Relaxed point defects in LiSc3Pd2 (Fd-3m)

Each is one defect in a periodic cell, named by the atoms that it adds and removes. Nearby atoms may have rearranged, and its site needn't be the most stable one. Unless it was free, the lattice is the bulk crystal's, which may come from another functional.

One interstitial H atom (HLi4Pd8Sc12), relaxed in r2SCAN with the lattice free:
25
Lattice="6.0286 0 -6.0286 -6.0286 -6.0286 0 0 6.0286 -6.0286" pbc="T T T"
Sc 4.534 4.53 -11.235
Pd -0.446 -0.45 -8.58
Pd 3.485 3.482 -8.58
Sc 1.52 1.516 -8.241
Sc 2.209 -1.498 -7.532
Sc 4.534 0.827 -7.532
Sc -1.495 2.205 -7.532
Sc 0.831 4.53 -7.532
Pd -0.446 -2.547 -6.483
Pd -2.544 -0.45 -6.483
Li -3.008 -3.012 -6.018
Li 0.019 0.015 -6.018
Pd 2.572 0.463 -5.57
Pd 0.467 2.569 -5.57
Sc -0.785 -4.513 -4.517
Sc 1.52 -2.208 -4.517
Sc -4.509 -0.788 -4.517
Sc -2.205 1.516 -4.517
Sc -1.495 -1.498 -3.828
Pd -3.456 -3.46 -3.464
Pd 0.467 0.463 -3.464
Li -3.008 -6.013 -3.016
Li -6.01 -3.012 -3.016
H -1.495 -1.498 -1.503
Sc -4.509 -4.513 -0.793
